Relaxed structures from a DFT study of OBO adsorbed on Ru(0001)

They can include metastable forms and reference structures, such as a clean host or a free molecule. Learned potentials proposed many of the starting structures, and made any amorphous part.

A slab (BO2Ru64), relaxed in rev-vdW-DF2 with the first 32 atoms held:
67
Lattice="10.8425 0 0 -5.4212 9.3898 0 0 0 22.5" pbc="T T F"
Ru 0 1.565 6
Ru 2.711 1.565 6
Ru 5.421 1.565 6
Ru 8.132 1.565 6
Ru -1.355 3.912 6
Ru 1.355 3.912 6
Ru 4.066 3.912 6
Ru 6.777 3.912 6
Ru -2.711 6.26 6
Ru 0 6.26 6
Ru 2.711 6.26 6
Ru 5.421 6.26 6
Ru -4.066 8.607 6
Ru -1.355 8.607 6
Ru 1.355 8.607 6
Ru 4.066 8.607 6
Ru 1.355 0.783 8.138
Ru 4.066 0.783 8.138
Ru 6.777 0.783 8.138
Ru 9.487 0.783 8.138
Ru 0 3.13 8.138
Ru 2.711 3.13 8.138
Ru 5.421 3.13 8.138
Ru 8.132 3.13 8.138
Ru -1.355 5.477 8.138
Ru 1.355 5.477 8.138
Ru 4.066 5.477 8.138
Ru 6.777 5.477 8.138
Ru -2.711 7.825 8.138
Ru 0 7.825 8.138
Ru 2.711 7.825 8.138
Ru 5.421 7.825 8.138
Ru 0.007 1.56 10.269
Ru 2.718 1.558 10.271
Ru 5.427 1.563 10.268
Ru 8.135 1.563 10.272
Ru -1.353 3.907 10.273
Ru 1.361 3.91 10.269
Ru 4.076 3.91 10.278
Ru 6.785 3.909 10.266
Ru -2.706 6.255 10.268
Ru 0.01 6.257 10.266
Ru 2.718 6.253 10.268
Ru 5.429 6.257 10.266
Ru -4.061 8.6 10.273
Ru -1.346 8.603 10.267
Ru 1.365 8.604 10.278
Ru 4.071 8.601 10.272
Ru 1.357 0.775 12.33
Ru 4.048 0.783 12.324
Ru 9.538 0.811 12.32
Ru -0.001 3.128 12.33
Ru 2.714 3.127 12.327
Ru 5.412 3.149 12.327
Ru 8.153 3.149 12.332
Ru -1.35 5.48 12.332
Ru 1.35 5.451 12.325
Ru 4.081 5.456 12.327
Ru 6.779 5.476 12.335
Ru -2.705 7.821 12.332
Ru -0.041 7.796 12.321
Ru 5.448 7.827 12.33
Ru 6.764 0.815 12.363
Ru 2.734 7.792 12.362
B 2.042 9.003 14.391
O 6.837 0.737 14.502
O 2.678 7.885 14.502

A slab (BO2Ru64), relaxed in rev-vdW-DF2 with the first 32 atoms held:
67
Lattice="10.8425 0 0 -5.4212 9.3898 0 0 0 22.5" pbc="T T F"
Ru 0 1.565 6
Ru 2.711 1.565 6
Ru 5.421 1.565 6
Ru 8.132 1.565 6
Ru -1.355 3.912 6
Ru 1.355 3.912 6
Ru 4.066 3.912 6
Ru 6.777 3.912 6
Ru -2.711 6.26 6
Ru 0 6.26 6
Ru 2.711 6.26 6
Ru 5.421 6.26 6
Ru -4.066 8.607 6
Ru -1.355 8.607 6
Ru 1.355 8.607 6
Ru 4.066 8.607 6
Ru 1.355 0.783 8.138
Ru 4.066 0.783 8.138
Ru 6.777 0.783 8.138
Ru 9.487 0.783 8.138
Ru 0 3.13 8.138
Ru 2.711 3.13 8.138
Ru 5.421 3.13 8.138
Ru 8.132 3.13 8.138
Ru -1.355 5.477 8.138
Ru 1.355 5.477 8.138
Ru 4.066 5.477 8.138
Ru 6.777 5.477 8.138
Ru -2.711 7.825 8.138
Ru 0 7.825 8.138
Ru 2.711 7.825 8.138
Ru 5.421 7.825 8.138
Ru 0.007 1.56 10.265
Ru 2.717 1.558 10.268
Ru 5.43 1.564 10.281
Ru 8.138 1.561 10.267
Ru -1.347 3.906 10.273
Ru 1.36 3.909 10.268
Ru 4.071 3.908 10.26
Ru 6.785 3.905 10.26
Ru -2.7 6.259 10.277
Ru 0.011 6.256 10.273
Ru 2.722 6.258 10.278
Ru 5.425 6.259 10.261
Ru -4.06 8.604 10.274
Ru -1.347 8.607 10.272
Ru 1.367 8.605 10.275
Ru 4.073 8.602 10.266
Ru 1.344 0.748 12.326
Ru 4.076 0.746 12.328
Ru 6.787 0.776 12.332
Ru 9.488 0.781 12.335
Ru -0.031 3.13 12.326
Ru 8.146 3.121 12.326
Ru -1.338 5.475 12.328
Ru 1.335 5.498 12.327
Ru 6.815 5.497 12.312
Ru -2.699 7.834 12.329
Ru 0.009 7.826 12.334
Ru 2.714 7.83 12.333
Ru 5.423 7.837 12.328
Ru 2.651 3.088 12.36
Ru 5.446 3.147 12.354
Ru 4.096 5.486 12.357
B 3.825 3.771 14.169
O 4.968 4.436 14.211
O 2.747 3.142 14.519

A slab (BO2Ru64), relaxed in rev-vdW-DF2 with the first 32 atoms held:
67
Lattice="10.8425 0 0 -5.4212 9.3898 0 0 0 22.5" pbc="T T F"
Ru 0 1.565 6
Ru 2.711 1.565 6
Ru 5.421 1.565 6
Ru 8.132 1.565 6
Ru -1.355 3.912 6
Ru 1.355 3.912 6
Ru 4.066 3.912 6
Ru 6.777 3.912 6
Ru -2.711 6.26 6
Ru 0 6.26 6
Ru 2.711 6.26 6
Ru 5.421 6.26 6
Ru -4.066 8.607 6
Ru -1.355 8.607 6
Ru 1.355 8.607 6
Ru 4.066 8.607 6
Ru 1.355 0.783 8.138
Ru 4.066 0.783 8.138
Ru 6.777 0.783 8.138
Ru 9.487 0.783 8.138
Ru 0 3.13 8.138
Ru 2.711 3.13 8.138
Ru 5.421 3.13 8.138
Ru 8.132 3.13 8.138
Ru -1.355 5.477 8.138
Ru 1.355 5.477 8.138
Ru 4.066 5.477 8.138
Ru 6.777 5.477 8.138
Ru -2.711 7.825 8.138
Ru 0 7.825 8.138
Ru 2.711 7.825 8.138
Ru 5.421 7.825 8.138
Ru 0.008 1.558 10.271
Ru 2.714 1.555 10.278
Ru 5.428 1.564 10.251
Ru 8.141 1.555 10.279
Ru -1.355 3.907 10.273
Ru 1.368 3.908 10.275
Ru 4.072 3.909 10.27
Ru 6.785 3.909 10.268
Ru 0.006 6.241 10.253
Ru -2.7 6.26 10.265
Ru 2.715 6.259 10.263
Ru 5.428 6.257 10.267
Ru -4.055 8.601 10.274
Ru -1.351 8.605 10.277
Ru 1.363 8.605 10.275
Ru 4.069 8.602 10.273
Ru 1.346 0.777 12.331
Ru 9.504 0.777 12.331
Ru 0.004 3.128 12.33
Ru 2.705 3.137 12.327
Ru 8.143 3.137 12.327
Ru 5.43 3.168 12.319
Ru -1.363 5.446 12.322
Ru 1.369 5.449 12.322
Ru 4.061 5.491 12.329
Ru 6.786 5.492 12.328
Ru -2.742 7.816 12.33
Ru 0.002 7.76 12.349
Ru 2.748 7.816 12.327
Ru 5.422 7.82 12.336
Ru 4.089 0.829 12.36
Ru 6.762 0.827 12.36
B 0 9.078 14.243
O 5.413 1.001 14.251
O 0.007 7.82 14.522
